Relaxed structures from a DFT study of the Σ57 (445)[1-10] symmetric tilt grain boundary in fcc Rh

They can include metastable forms and reference structures, such as a clean host or a free molecule. Learned potentials proposed many of the starting structures, and made any amorphous part.

One form of the boundary (Rh130), relaxed in r2SCAN:
130
Lattice="2.6874 0 0 0 20.2898 0 0 0 33.095" pbc="T T T"
Rh 2.016 15.217 0.013
Rh 0.672 12.915 0.241
Rh 2.016 10.592 0.503
Rh 0.672 8.271 0.779
Rh 2.016 5.967 1.027
Rh 0.672 3.664 1.246
Rh 2.016 1.327 1.528
Rh 0.672 19.292 1.809
Rh 2.016 16.992 2.052
Rh 0.672 14.698 2.265
Rh 2.016 12.371 2.488
Rh 0.672 10.036 2.781
Rh 2.016 7.739 3.07
Rh 0.672 5.457 3.298
Rh 2.016 3.145 3.465
Rh 0.672 0.775 3.778
Rh 2.016 18.749 4.121
Rh 0.672 16.48 4.339
Rh 2.016 14.168 4.479
Rh 0.672 11.831 4.706
Rh 2.016 9.476 5.093
Rh 0.672 7.225 5.404
Rh 2.016 4.928 5.544
Rh 0.672 2.596 5.648
Rh 2.016 0.246 6.068
Rh 2.016 15.993 6.616
Rh 0.672 18.332 6.598
Rh 0.672 13.658 6.666
Rh 2.016 11.241 6.894
Rh 0.672 9.025 7.624
Rh 2.016 6.673 7.706
Rh 2.016 2.067 7.78
Rh 0.672 4.349 7.751
Rh 0.672 12.211 8.794
Rh 2.016 14.494 8.822
Rh 0.672 16.818 8.867
Rh 2.016 19.17 8.95
Rh 0.672 1.096 9.68
Rh 2.016 3.513 9.907
Rh 0.672 5.848 9.958
Rh 2.016 8.187 9.976
Rh 0.672 10.391 10.505
Rh 2.016 12.741 10.925
Rh 0.672 15.073 11.03
Rh 2.016 17.37 11.169
Rh 0.672 19.621 11.48
Rh 2.016 1.686 11.867
Rh 0.672 4.023 12.094
Rh 2.016 6.336 12.234
Rh 0.672 8.604 12.453
Rh 2.016 10.92 12.796
Rh 0.672 13.29 13.108
Rh 2.016 15.602 13.276
Rh 0.672 17.884 13.503
Rh 2.016 20.18 13.792
Rh 0.672 2.226 14.085
Rh 2.016 4.553 14.308
Rh 0.672 6.847 14.522
Rh 2.016 9.147 14.764
Rh 0.672 11.472 15.045
Rh 2.016 13.809 15.328
Rh 0.672 16.112 15.546
Rh 2.016 18.416 15.795
Rh 0.672 0.447 16.07
Rh 2.016 2.77 16.332
Rh 0.672 5.072 16.56
Rh 2.016 7.374 16.789
Rh 0.672 9.698 17.05
Rh 2.016 12.019 17.326
Rh 0.672 14.323 17.575
Rh 2.016 16.626 17.793
Rh 0.672 18.963 18.075
Rh 2.016 0.998 18.357
Rh 0.672 3.298 18.599
Rh 2.016 5.591 18.813
Rh 0.672 7.919 19.036
Rh 2.016 10.254 19.329
Rh 0.672 12.551 19.618
Rh 2.016 14.833 19.845
Rh 0.672 17.144 20.012
Rh 2.016 19.514 20.325
Rh 0.672 1.541 20.668
Rh 2.016 3.809 20.886
Rh 0.672 6.122 21.027
Rh 2.016 8.459 21.254
Rh 0.672 10.813 21.64
Rh 2.016 13.064 21.951
Rh 0.672 15.361 22.091
Rh 2.016 17.694 22.196
Rh 0.672 20.043 22.616
Rh 2.016 1.957 23.145
Rh 0.672 4.297 23.163
Rh 2.016 6.632 23.213
Rh 0.672 9.049 23.441
Rh 2.016 11.265 24.171
Rh 0.672 13.617 24.253
Rh 2.016 15.941 24.299
Rh 0.672 18.223 24.327
Rh 2.016 8.078 25.341
Rh 2.016 3.472 25.415
Rh 0.672 5.796 25.37
Rh 0.672 1.12 25.497
Rh 2.016 19.194 26.227
Rh 0.672 12.102 26.523
Rh 2.016 14.442 26.505
Rh 0.672 16.777 26.455
Rh 2.016 9.898 27.052
Rh 0.672 7.549 27.473
Rh 2.016 5.216 27.577
Rh 0.672 2.92 27.717
Rh 2.016 0.669 28.028
Rh 0.672 18.604 28.415
Rh 2.016 16.267 28.642
Rh 0.672 13.954 28.782
Rh 2.016 11.685 29
Rh 0.672 9.37 29.343
Rh 2.016 7 29.656
Rh 0.672 4.688 29.823
Rh 2.016 2.406 30.051
Rh 0.672 0.109 30.34
Rh 2.016 18.064 30.633
Rh 0.672 15.736 30.856
Rh 2.016 13.443 31.069
Rh 0.672 11.143 31.312
Rh 2.016 8.818 31.593
Rh 0.672 6.481 31.875
Rh 2.016 4.178 32.094
Rh 0.672 1.874 32.342
Rh 2.016 19.843 32.618
Rh 0.672 17.519 32.88

One form of the boundary (Rh130), relaxed in r2SCAN:
130
Lattice="2.6874 0 0 0 20.2898 0 0 0 33.2234" pbc="T T T"
Rh 0 18.853 0.013
Rh 1.344 16.553 0.311
Rh 0 14.239 0.564
Rh 1.344 11.874 0.811
Rh 0 9.465 1.15
Rh 1.344 2.454 1.54
Rh 0 4.767 1.569
Rh 1.344 7.142 1.606
Rh 1.344 19.944 2.118
Rh 0 17.634 2.432
Rh 1.344 15.311 2.66
Rh 0 12.947 2.868
Rh 1.344 10.624 3.102
Rh 0 1.443 3.518
Rh 1.344 3.837 3.728
Rh 0 6.167 3.824
Rh 1.344 8.405 4.138
Rh 1.344 18.55 4.516
Rh 0 16.312 4.83
Rh 1.344 13.982 4.926
Rh 0 11.588 5.136
Rh 1.344 0.479 5.552
Rh 0 2.802 5.787
Rh 1.344 5.166 5.994
Rh 0 7.489 6.222
Rh 1.344 9.799 6.536
Rh 1.344 17.287 7.048
Rh 1.344 12.598 7.114
Rh 0 14.912 7.085
Rh 0 19.61 7.504
Rh 1.344 1.729 7.843
Rh 0 4.094 8.09
Rh 1.344 6.408 8.343
Rh 0 8.708 8.641
Rh 1.344 10.943 9.036
Rh 0 13.251 9.254
Rh 1.344 15.567 9.307
Rh 0 17.853 9.441
Rh 1.344 20.186 9.768
Rh 0 2.25 10.077
Rh 1.344 4.572 10.357
Rh 0 6.874 10.645
Rh 1.344 9.158 10.972
Rh 0 11.481 11.273
Rh 1.344 13.811 11.467
Rh 0 16.105 11.554
Rh 1.344 18.406 11.753
Rh 0 0.448 12.022
Rh 1.344 2.772 12.333
Rh 0 5.072 12.633
Rh 1.344 7.372 12.932
Rh 0 9.697 13.244
Rh 1.344 12.028 13.513
Rh 0 14.329 13.712
Rh 1.344 16.624 13.799
Rh 0 18.953 13.993
Rh 1.344 0.987 14.293
Rh 0 3.271 14.621
Rh 1.344 5.573 14.909
Rh 0 7.894 15.189
Rh 1.344 10.249 15.498
Rh 0 12.581 15.825
Rh 1.344 14.868 15.958
Rh 0 17.183 16.012
Rh 1.344 19.492 16.229
Rh 0 1.437 16.625
Rh 1.344 3.737 16.923
Rh 0 6.051 17.176
Rh 1.344 8.416 17.423
Rh 0 10.825 17.762
Rh 1.344 13.148 18.218
Rh 0 15.523 18.181
Rh 1.344 17.836 18.151
Rh 1.344 0.346 18.729
Rh 0 2.656 19.044
Rh 1.344 4.979 19.272
Rh 0 7.343 19.479
Rh 1.344 9.666 19.714
Rh 0 18.847 20.13
Rh 1.344 16.453 20.34
Rh 0 14.123 20.435
Rh 1.344 11.885 20.75
Rh 1.344 1.74 21.127
Rh 0 3.978 21.442
Rh 1.344 6.308 21.538
Rh 0 8.702 21.748
Rh 1.344 19.811 22.163
Rh 0 17.488 22.398
Rh 1.344 15.124 22.606
Rh 0 12.8 22.834
Rh 1.344 10.49 23.148
Rh 1.344 3.003 23.66
Rh 0 5.378 23.696
Rh 1.344 7.691 23.726
Rh 0 0.68 24.116
Rh 1.344 18.561 24.455
Rh 0 16.196 24.702
Rh 1.344 13.881 24.955
Rh 0 11.582 25.252
Rh 1.344 9.347 25.648
Rh 1.344 4.723 25.919
Rh 0 7.038 25.866
Rh 0 2.437 26.053
Rh 1.344 0.104 26.38
Rh 0 18.039 26.689
Rh 1.344 15.718 26.969
Rh 0 13.416 27.257
Rh 1.344 11.132 27.584
Rh 0 8.808 27.884
Rh 1.344 6.479 28.078
Rh 0 4.184 28.166
Rh 1.344 1.883 28.365
Rh 0 19.842 28.634
Rh 1.344 17.517 28.945
Rh 0 15.217 29.245
Rh 1.344 12.917 29.544
Rh 0 10.593 29.855
Rh 1.344 8.261 30.124
Rh 0 5.96 30.323
Rh 1.344 3.666 30.411
Rh 0 1.337 30.605
Rh 1.344 19.303 30.905
Rh 0 17.019 31.232
Rh 1.344 14.717 31.521
Rh 0 12.395 31.8
Rh 1.344 10.041 32.11
Rh 0 7.708 32.437
Rh 0 3.107 32.623
Rh 1.344 5.422 32.57
Rh 1.344 0.798 32.841

One form of the boundary (Rh132), relaxed in r2SCAN:
132
Lattice="2.6874 0 0 0 20.2898 0 0 0 33.4118" pbc="T T T"
Rh 2.016 14.274 0.003
Rh 0.672 11.981 0.284
Rh 2.016 9.624 0.658
Rh 0.672 7.315 0.939
Rh 2.016 5.01 1.045
Rh 0.672 2.696 1.069
Rh 2.016 0.378 1.171
Rh 0.672 18.343 1.548
Rh 2.016 16.125 2.053
Rh 0.672 13.81 2.275
Rh 2.016 11.463 2.498
Rh 0.672 9.073 3.018
Rh 2.016 2.04 3.26
Rh 0.672 4.358 3.262
Rh 2.016 6.73 3.256
Rh 0.672 20.056 3.338
Rh 2.016 17.995 4.349
Rh 0.672 15.686 4.372
Rh 2.016 13.394 4.535
Rh 0.672 11.135 4.67
Rh 2.016 0.385 5.412
Rh 0.672 2.718 5.428
Rh 2.016 5.018 5.488
Rh 0.672 7.291 5.564
Rh 2.016 9.444 6.019
Rh 2.016 16.502 6.624
Rh 0.672 14.23 6.711
Rh 0.672 18.772 6.678
Rh 2.016 11.951 6.819
Rh 0.672 1.051 7.537
Rh 2.016 3.354 7.599
Rh 0.672 5.632 7.744
Rh 2.016 7.871 8.03
Rh 0.672 10.146 8.273
Rh 2.016 14.987 8.884
Rh 0.672 17.265 8.9
Rh 2.016 19.505 8.938
Rh 0.672 12.669 9.007
Rh 2.016 1.677 9.662
Rh 0.672 3.925 9.83
Rh 2.016 6.179 10.057
Rh 0.672 8.475 10.33
Rh 2.016 10.84 10.578
Rh 2.016 13.501 11.086
Rh 0.672 15.797 11.103
Rh 2.016 18.114 11.177
Rh 0.672 0.211 11.406
Rh 2.016 2.797 11.923
Rh 0.672 5.108 12.179
Rh 2.016 7.395 12.426
Rh 0.672 9.691 12.727
Rh 2.016 11.907 13.106
Rh 0.672 14.181 13.272
Rh 2.016 16.483 13.332
Rh 0.672 18.801 13.43
Rh 2.016 0.865 13.712
Rh 0.672 3.242 14.124
Rh 2.016 5.559 14.421
Rh 0.672 7.848 14.715
Rh 2.016 10.137 15.082
Rh 0.672 12.443 15.366
Rh 2.016 14.748 15.509
Rh 0.672 17.046 15.563
Rh 2.016 19.36 15.672
Rh 0.672 1.422 15.982
Rh 2.016 3.75 16.399
Rh 0.672 6.016 16.709
Rh 2.016 8.309 16.99
Rh 0.672 10.665 17.364
Rh 2.016 12.974 17.645
Rh 0.672 15.28 17.751
Rh 2.016 17.594 17.775
Rh 0.672 19.912 17.877
Rh 2.016 1.947 18.254
Rh 0.672 4.165 18.759
Rh 2.016 6.48 18.981
Rh 0.672 8.827 19.204
Rh 2.016 11.217 19.724
Rh 2.016 0.234 20.044
Rh 0.672 13.56 19.962
Rh 2.016 15.932 19.968
Rh 0.672 18.249 19.966
Rh 0.672 2.295 21.055
Rh 2.016 4.604 21.078
Rh 0.672 6.896 21.241
Rh 2.016 9.155 21.376
Rh 2.016 17.572 22.134
Rh 0.672 19.904 22.118
Rh 0.672 15.272 22.194
Rh 2.016 12.998 22.27
Rh 0.672 10.845 22.725
Rh 0.672 3.788 23.33
Rh 2.016 1.517 23.384
Rh 2.016 6.06 23.416
Rh 0.672 8.339 23.524
Rh 2.016 19.239 24.243
Rh 0.672 16.935 24.305
Rh 2.016 14.658 24.45
Rh 0.672 12.419 24.736
Rh 2.016 10.143 24.979
Rh 0.672 0.785 25.644
Rh 2.016 3.025 25.606
Rh 0.672 5.303 25.59
Rh 2.016 7.621 25.713
Rh 0.672 18.612 26.368
Rh 2.016 16.365 26.536
Rh 0.672 14.111 26.763
Rh 2.016 11.815 27.035
Rh 0.672 9.45 27.284
Rh 2.016 4.493 27.809
Rh 0.672 6.788 27.792
Rh 0.672 2.176 27.883
Rh 2.016 20.079 28.112
Rh 0.672 17.493 28.629
Rh 2.016 15.181 28.885
Rh 0.672 12.895 29.132
Rh 2.016 10.598 29.433
Rh 0.672 8.382 29.812
Rh 0.672 3.807 30.038
Rh 2.016 6.108 29.978
Rh 2.016 1.489 30.136
Rh 0.672 19.425 30.418
Rh 2.016 17.048 30.83
Rh 0.672 14.731 31.127
Rh 2.016 12.442 31.421
Rh 0.672 10.152 31.787
Rh 2.016 7.847 32.072
Rh 0.672 5.542 32.215
Rh 2.016 3.244 32.269
Rh 0.672 0.93 32.378
Rh 2.016 18.868 32.688
Rh 0.672 16.54 33.105

The cleaved cell (Rh130, net moment 6.1 μB), relaxed in r2SCAN:
130
Lattice="2.6874 0 0 0 20.2898 0 0 0 46.095" pbc="T T F"
Rh 0.672 12.264 6.842
Rh 2.016 14.511 7.052
Rh 0.672 16.799 7.301
Rh 2.016 19.123 7.549
Rh 0.672 1.137 7.795
Rh 2.016 3.445 8.035
Rh 0.672 5.754 8.28
Rh 2.016 8.074 8.537
Rh 0.672 10.363 8.695
Rh 2.016 12.683 9.017
Rh 0.672 15.032 9.277
Rh 2.016 17.344 9.52
Rh 0.672 19.653 9.774
Rh 2.016 1.676 10.017
Rh 0.672 3.986 10.255
Rh 2.016 6.307 10.503
Rh 0.672 8.628 10.753
Rh 2.016 10.931 10.991
Rh 0.672 13.246 11.242
Rh 2.016 15.558 11.503
Rh 0.672 17.876 11.762
Rh 2.016 20.19 12.025
Rh 0.672 2.209 12.262
Rh 2.016 4.516 12.491
Rh 0.672 6.821 12.753
Rh 2.016 9.141 13.007
Rh 0.672 11.46 13.259
Rh 2.016 13.777 13.524
Rh 0.672 16.091 13.764
Rh 2.016 18.411 14.038
Rh 0.672 0.44 14.313
Rh 2.016 2.743 14.537
Rh 0.672 5.046 14.762
Rh 2.016 7.359 15.012
Rh 0.672 9.688 15.288
Rh 2.016 12.002 15.538
Rh 0.672 14.303 15.778
Rh 2.016 16.611 16.011
Rh 0.672 18.956 16.309
Rh 2.016 0.994 16.593
Rh 0.672 3.289 16.808
Rh 2.016 5.58 17.019
Rh 0.672 7.913 17.258
Rh 2.016 10.251 17.562
Rh 0.672 12.543 17.834
Rh 2.016 14.825 18.052
Rh 0.672 17.135 18.229
Rh 2.016 19.512 18.55
Rh 0.672 1.539 18.899
Rh 2.016 3.803 19.098
Rh 0.672 6.112 19.235
Rh 2.016 8.448 19.474
Rh 0.672 10.814 19.862
Rh 2.016 13.064 20.167
Rh 0.672 15.354 20.304
Rh 2.016 17.687 20.408
Rh 0.672 20.036 20.836
Rh 2.016 1.941 21.389
Rh 0.672 4.285 21.373
Rh 2.016 6.619 21.425
Rh 0.672 9.045 21.655
Rh 2.016 11.26 22.384
Rh 0.672 13.612 22.466
Rh 2.016 15.934 22.514
Rh 0.672 18.213 22.541
Rh 2.016 3.477 23.632
Rh 0.672 5.796 23.582
Rh 2.016 8.073 23.551
Rh 0.672 1.132 23.736
Rh 2.016 19.202 24.433
Rh 0.672 12.104 24.717
Rh 2.016 14.442 24.725
Rh 0.672 16.775 24.671
Rh 2.016 9.909 25.249
Rh 0.672 7.563 25.686
Rh 2.016 5.231 25.794
Rh 0.672 2.942 25.935
Rh 2.016 0.689 26.23
Rh 0.672 18.616 26.618
Rh 2.016 16.282 26.862
Rh 0.672 13.973 27.001
Rh 2.016 11.707 27.194
Rh 0.672 9.393 27.54
Rh 2.016 7.018 27.867
Rh 0.672 4.707 28.046
Rh 2.016 2.425 28.262
Rh 0.672 0.133 28.532
Rh 2.016 18.088 28.836
Rh 0.672 15.755 29.077
Rh 2.016 13.463 29.287
Rh 0.672 11.169 29.5
Rh 2.016 8.843 29.784
Rh 0.672 6.498 30.084
Rh 2.016 4.19 30.318
Rh 0.672 1.889 30.557
Rh 2.016 19.865 30.807
Rh 0.672 17.538 31.083
Rh 2.016 15.225 31.334
Rh 0.672 12.922 31.558
Rh 2.016 10.619 31.781
Rh 0.672 8.301 32.056
Rh 2.016 5.982 32.331
Rh 0.672 3.668 32.571
Rh 2.016 1.351 32.836
Rh 0.672 19.323 33.087
Rh 2.016 17.004 33.342
Rh 0.672 14.698 33.604
Rh 2.016 12.392 33.832
Rh 0.672 10.083 34.069
Rh 2.016 7.77 34.332
Rh 0.672 5.452 34.591
Rh 2.016 3.14 34.853
Rh 0.672 0.825 35.104
Rh 2.016 18.812 35.342
Rh 0.672 16.491 35.592
Rh 2.016 14.171 35.84
Rh 0.672 11.861 36.077
Rh 2.016 9.549 36.32
Rh 0.672 7.24 36.574
Rh 2.016 4.928 36.818
Rh 0.672 2.579 37.078
Rh 2.016 0.259 37.4
Rh 0.672 18.26 37.557
Rh 2.016 15.939 37.815
Rh 0.672 13.63 38.06
Rh 2.016 11.323 38.3
Rh 0.672 9.019 38.545
Rh 2.016 6.696 38.793
Rh 0.672 4.408 39.043
Rh 2.016 2.16 39.253

The cleaved cell (Rh130, net moment 7.3 μB), relaxed in r2SCAN:
130
Lattice="2.6874 0 0 0 20.2898 0 0 0 46.095" pbc="T T F"
Rh 2.016 2.333 6.789
Rh 0.672 4.603 7.006
Rh 2.016 6.967 7.265
Rh 0.672 9.322 7.57
Rh 0.672 12.042 7.869
Rh 2.016 14.392 8.057
Rh 0.672 16.745 8.32
Rh 2.016 19.076 8.553
Rh 0.672 1.102 8.709
Rh 2.016 3.497 9.061
Rh 0.672 5.846 9.318
Rh 2.016 8.156 9.592
Rh 0.672 10.426 9.886
Rh 2.016 12.701 10.065
Rh 0.672 15.009 10.287
Rh 2.016 17.341 10.537
Rh 0.672 19.669 10.778
Rh 2.016 1.686 11.016
Rh 0.672 4.007 11.294
Rh 2.016 6.325 11.576
Rh 0.672 8.638 11.851
Rh 2.016 10.954 12.114
Rh 0.672 13.262 12.31
Rh 2.016 15.565 12.53
Rh 0.672 17.873 12.791
Rh 2.016 20.19 13.039
Rh 0.672 2.214 13.293
Rh 2.016 4.531 13.561
Rh 0.672 6.84 13.84
Rh 2.016 9.164 14.115
Rh 0.672 11.485 14.366
Rh 2.016 13.79 14.58
Rh 0.672 16.103 14.797
Rh 2.016 18.424 15.066
Rh 0.672 0.447 15.333
Rh 2.016 2.749 15.568
Rh 0.672 5.051 15.828
Rh 2.016 7.37 16.091
Rh 0.672 9.706 16.378
Rh 2.016 12.027 16.629
Rh 0.672 14.327 16.83
Rh 2.016 16.63 17.049
Rh 0.672 18.969 17.344
Rh 2.016 0.999 17.626
Rh 0.672 3.29 17.856
Rh 2.016 5.583 18.084
Rh 0.672 7.919 18.334
Rh 2.016 10.263 18.642
Rh 0.672 12.557 18.911
Rh 2.016 14.839 19.104
Rh 0.672 17.147 19.273
Rh 2.016 19.517 19.594
Rh 0.672 1.54 19.932
Rh 2.016 3.805 20.153
Rh 0.672 6.116 20.303
Rh 2.016 8.457 20.55
Rh 0.672 10.824 20.944
Rh 2.016 13.075 21.234
Rh 0.672 15.366 21.356
Rh 2.016 17.697 21.457
Rh 0.672 20.049 21.892
Rh 2.016 1.959 22.408
Rh 0.672 4.293 22.43
Rh 2.016 6.623 22.492
Rh 0.672 9.049 22.733
Rh 2.016 11.264 23.463
Rh 0.672 13.618 23.53
Rh 2.016 15.938 23.567
Rh 0.672 18.216 23.592
Rh 0.672 5.783 24.648
Rh 2.016 8.062 24.624
Rh 0.672 1.108 24.734
Rh 2.016 3.463 24.685
Rh 2.016 19.194 25.489
Rh 0.672 16.771 25.723
Rh 0.672 12.1 25.795
Rh 2.016 14.439 25.781
Rh 2.016 9.898 26.322
Rh 0.672 7.544 26.756
Rh 2.016 5.212 26.861
Rh 0.672 2.919 26.986
Rh 2.016 0.674 27.284
Rh 0.672 18.599 27.674
Rh 2.016 16.261 27.913
Rh 0.672 13.949 28.06
Rh 2.016 11.683 28.269
Rh 0.672 9.37 28.614
Rh 2.016 6.999 28.938
Rh 0.672 4.689 29.11
Rh 2.016 2.409 29.32
Rh 0.672 0.112 29.585
Rh 2.016 18.061 29.891
Rh 0.672 15.728 30.13
Rh 2.016 13.431 30.344
Rh 0.672 11.134 30.584
Rh 2.016 8.812 30.867
Rh 0.672 6.473 31.159
Rh 2.016 4.169 31.388
Rh 0.672 1.87 31.604
Rh 2.016 19.847 31.854
Rh 0.672 17.515 32.135
Rh 2.016 15.203 32.386
Rh 0.672 12.9 32.614
Rh 2.016 10.586 32.872
Rh 0.672 8.262 33.151
Rh 2.016 5.942 33.414
Rh 0.672 3.64 33.658
Rh 2.016 1.333 33.884
Rh 0.672 19.309 34.135
Rh 2.016 16.993 34.398
Rh 0.672 14.678 34.648
Rh 2.016 12.368 34.897
Rh 0.672 10.055 35.146
Rh 2.016 7.75 35.406
Rh 0.672 5.426 35.662
Rh 2.016 3.109 35.901
Rh 0.672 0.8 36.136
Rh 2.016 18.774 36.386
Rh 0.672 16.461 36.641
Rh 2.016 14.149 36.877
Rh 0.672 11.808 37.128
Rh 2.016 9.492 37.446
Rh 0.672 7.198 37.621
Rh 2.016 4.878 37.884
Rh 0.672 2.567 38.123
Rh 2.016 0.257 38.363
Rh 0.672 18.241 38.61
Rh 2.016 15.92 38.86
Rh 0.672 13.627 39.104
Rh 2.016 11.375 39.306
